Relaxed crystal structures

YRhGeH2 (P63/mmc), relaxed in r2SCAN:
{"group": "P6_3/mmc", "cell": {"a": 4.218, "c": 8.27}, "sites": [["Y", "2a", 0, 0, 0], ["Rh", "2c", "1/3", "2/3", 0.25], ["Ge", "2d", "1/3", "2/3", 0.75], ["H", "4f", "1/3", "2/3", 0.0451]]}

SrGeH (Cmcm), relaxed in r2SCAN:
{"group": "Cmcm", "cell": {"a": 4.381, "b": 13.836, "c": 4.068}, "sites": [["Sr", "4c", 0, 0.3417, 0.25], ["Ge", "4c", 0, 0.0492, 0.25], ["H", "4c", 0, 0.7545, 0.25]]}

CaNiGeH (P4/nmm), relaxed in r2SCAN:
{"group": "P4/nmm", "origin": 2, "cell": {"a": 3.961, "c": 7.805}, "sites": [["Ca", "2c", 0.25, 0.25, 0.1521], ["Ni", "2b", 0.75, 0.25, 0.5], ["Ge", "2c", 0.25, 0.25, 0.6548], ["H", "2a", 0.75, 0.25, 0]]}

Nb3GeH (P42/mmc), relaxed in r2SCAN:
{"group": "P4_2/mmc", "cell": {"a": 5.214, "c": 5.243}, "sites": [["Nb", "2e", 0, 0, 0.25], ["Nb", "4k", 0.2416, 0.5, 0.5], ["Ge", "2c", 0, 0.5, 0], ["H", "2f", 0.5, 0.5, 0.25]]}

Mg6IrGe2H6 (I4/mmm), relaxed in r2SCAN:
{"group": "I4/mmm", "cell": {"a": 4.584, "c": 19.277}, "sites": [["Mg", "8g", 0, 0.5, 0.0884], ["Mg", "4d", 0, 0.5, 0.25], ["Ir", "2a", 0, 0, 0], ["Ge", "4e", 0, 0, 0.3325], ["H", "4e", 0, 0, 0.0875], ["H", "8h", 0.2609, 0.2609, 0]]}

Mg6IrGe2H6 (P-3m1), relaxed in r2SCAN:
{"group": "P-3m1", "cell": {"a": 4.599, "c": 11.082}, "sites": [["Ir", "1a", 0, 0, 0], ["Ge", "2d", "1/3", "2/3", 0.3362], ["Mg", "2c", 0, 0, 0.2662], ["Mg", "2d", "1/3", "2/3", 0.0943], ["Mg", "2d", "1/3", "2/3", 0.5826], ["H", "6i", 0.8279, 0.1721, 0.0887]]}

Mg6CoGe2H6 (P-3m1), relaxed in r2SCAN:
{"group": "P-3m1", "cell": {"a": 4.502, "c": 10.935}, "sites": [["Co", "1a", 0, 0, 0], ["Ge", "2d", "1/3", "2/3", 0.3322], ["Mg", "2c", 0, 0, 0.2498], ["Mg", "2d", "1/3", "2/3", 0.0822], ["Mg", "2d", "1/3", "2/3", 0.5838], ["H", "6i", 0.835, 0.165, 0.0824]]}

Mg6RhGe2H6 (P-3m1), relaxed in r2SCAN:
{"group": "P-3m1", "cell": {"a": 4.57, "c": 11.093}, "sites": [["Rh", "1a", 0, 0, 0], ["Ge", "2d", "1/3", "2/3", 0.3352], ["Mg", "2c", 0, 0, 0.2586], ["Mg", "2d", "1/3", "2/3", 0.0901], ["Mg", "2d", "1/3", "2/3", 0.5825], ["H", "6i", 0.8263, 0.1737, 0.0882]]}

Mg6CoGe2H6 (I4/mmm), relaxed in r2SCAN:
{"group": "I4/mmm", "cell": {"a": 4.498, "c": 18.952}, "sites": [["Mg", "8g", 0, 0.5, 0.083], ["Mg", "4d", 0, 0.5, 0.25], ["Co", "2a", 0, 0, 0], ["Ge", "4e", 0, 0, 0.3339], ["H", "4e", 0, 0, 0.0829], ["H", "8h", 0.2473, 0.2473, 0]]}

Mg6NiGe2H6 (P-3m1), relaxed in r2SCAN:
{"group": "P-3m1", "cell": {"a": 4.514, "c": 10.932}, "sites": [["Ni", "1a", 0, 0, 0], ["Ge", "2d", "1/3", "2/3", 0.3323], ["Mg", "2c", 0, 0, 0.2495], ["Mg", "2d", "1/3", "2/3", 0.0822], ["Mg", "2d", "1/3", "2/3", 0.5839], ["H", "6i", 0.8294, 0.1706, 0.0849]]}

Mg6CoGe2H7 (P-3m1), relaxed in r2SCAN:
{"group": "P-3m1", "cell": {"a": 4.55, "c": 11.013}, "sites": [["Co", "1a", 0, 0, 0], ["Ge", "2d", "1/3", "2/3", 0.3283], ["Mg", "2c", 0, 0, 0.2994], ["Mg", "2d", "1/3", "2/3", 0.09], ["Mg", "2d", "1/3", "2/3", 0.572], ["H", "6i", 0.8437, 0.1563, 0.0811], ["H", "1b", 0, 0, 0.5]]}

Mg6CoGe2H6 (Immm), relaxed in r2SCAN:
{"group": "Immm", "cell": {"a": 4.506, "b": 13.425, "c": 6.329}, "sites": [["Co", "2a", 0, 0, 0], ["Ge", "4g", 0, 0.3335, 0], ["Mg", "4j", 0.5, 0, 0.2489], ["Mg", "8l", 0, 0.1664, 0.2503], ["H", "4i", 0, 0, 0.2509], ["H", "8n", 0.2488, 0.0828, 0]]}

Ba2GeC3H2 (R-3m), relaxed in r2SCAN:
{"group": "R-3m", "cell": {"a": 4.333, "c": 53.631}, "sites": [["C", "18f", 0.333, 0, 0], ["Ba", "6c", 0, 0, 0.0491], ["Ba", "6c", 0, 0, 0.4511], ["H", "6c", 0, 0, 0.3982], ["H", "6c", 0, 0, 0.0986], ["Ge", "6c", 0, 0, 0.1751]]}

Sr2GeC3H2 (R-3m), relaxed in r2SCAN:
{"group": "R-3m", "cell": {"a": 4.285, "c": 49.28}, "sites": [["C", "18f", 0.333, 0, 0], ["Sr", "6c", 0, 0, 0.0497], ["Sr", "6c", 0, 0, 0.4493], ["H", "6c", 0, 0, 0.3964], ["H", "6c", 0, 0, 0.0992], ["Ge", "6c", 0, 0, 0.1765]]}

Sr2GeC3H2 (P-3m1), relaxed in r2SCAN:
{"group": "P-3m1", "cell": {"a": 4.277, "c": 16.931}, "sites": [["C", "6g", 0.333, 0, 0], ["Sr", "2c", 0, 0, 0.1454], ["Sr", "2d", "1/3", "2/3", 0.3392], ["H", "2d", "1/3", "2/3", 0.183], ["H", "2c", 0, 0, 0.2901], ["Ge", "2d", "1/3", "2/3", 0.5325]]}

Sr3Ge2C6H3 (R3m), relaxed in PBEsol:
{"group": "R3m", "cell": {"a": 4.268, "c": 38.725}, "sites": [["C", "18c", 0.3333, 0, 0], ["Sr", "3a", 0, 0, 0.0688], ["Sr", "3a", 0, 0, 0.8051], ["Sr", "3a", 0, 0, 0.9355], ["H", "3a", 0, 0, 0.741], ["H", "3a", 0, 0, 0.4326], ["H", "3a", 0, 0, 0.1308], ["Ge", "3a", 0, 0, 0.5301], ["Ge", "3a", 0, 0, 0.2217]]}

Ba3Ge2C6H3 (R3m), relaxed in PBEsol:
{"group": "R3m", "cell": {"a": 4.3, "c": 41.525}, "sites": [["C", "18c", 0.3333, 0, 0], ["Ba", "3a", 0, 0, 0.0687], ["Ba", "3a", 0, 0, 0.8076], ["Ba", "3a", 0, 0, 0.9355], ["H", "3a", 0, 0, 0.7434], ["H", "3a", 0, 0, 0.4354], ["H", "3a", 0, 0, 0.1306], ["Ge", "3a", 0, 0, 0.5319], ["Ge", "3a", 0, 0, 0.2205]]}

Ba3Ge2C6H3 (R3m), relaxed in r2SCAN:
{"group": "R3m", "cell": {"a": 4.307, "c": 42.606}, "sites": [["C", "18c", 0.3333, 0, 0], ["Ba", "3a", 0, 0, 0.0686], ["Ba", "3a", 0, 0, 0.8072], ["Ba", "3a", 0, 0, 0.9358], ["H", "3a", 0, 0, 0.7424], ["H", "3a", 0, 0, 0.4348], ["H", "3a", 0, 0, 0.1298], ["Ge", "3a", 0, 0, 0.5324], ["Ge", "3a", 0, 0, 0.221]]}

Ba3Ge2C6H3 (P3m1), relaxed in r2SCAN:
{"group": "P3m1", "cell": {"a": 4.307, "c": 14.363}, "sites": [["Ba", "1a", 0, 0, 0], ["Ba", "1a", 0, 0, 0.3936], ["Ba", "1b", "1/3", "2/3", 0.6067], ["Ge", "1b", "1/3", "2/3", 0.8586], ["Ge", "1c", "2/3", "1/3", 0.7904], ["C", "6e", 0.0001, 0.3334, 0.1911], ["H", "1a", 0, 0, 0.5778], ["H", "1b", "1/3", "2/3", 0.4135], ["H", "1c", "2/3", "1/3", 0.4924]]}

Ba3Ge2C6H3 (P-6m2), relaxed in r2SCAN:
{"group": "P-6m2", "cell": {"a": 4.308, "c": 28.391}, "sites": [["C", "6l", 0.3332, -0.0001, 0], ["C", "6m", 0.6667, 0.6667, 0.5], ["Ba", "2g", 0, 0, 0.1031], ["Ba", "2h", "1/3", "2/3", 0.2111], ["Ba", "2h", "1/3", "2/3", 0.4039], ["H", "2h", "1/3", "2/3", 0.1136], ["H", "2i", "2/3", "1/3", 0.1522], ["H", "2g", 0, 0, 0.1948], ["Ge", "2i", "2/3", "1/3", 0.2989], ["Ge", "2g", 0, 0, 0.3317]]}
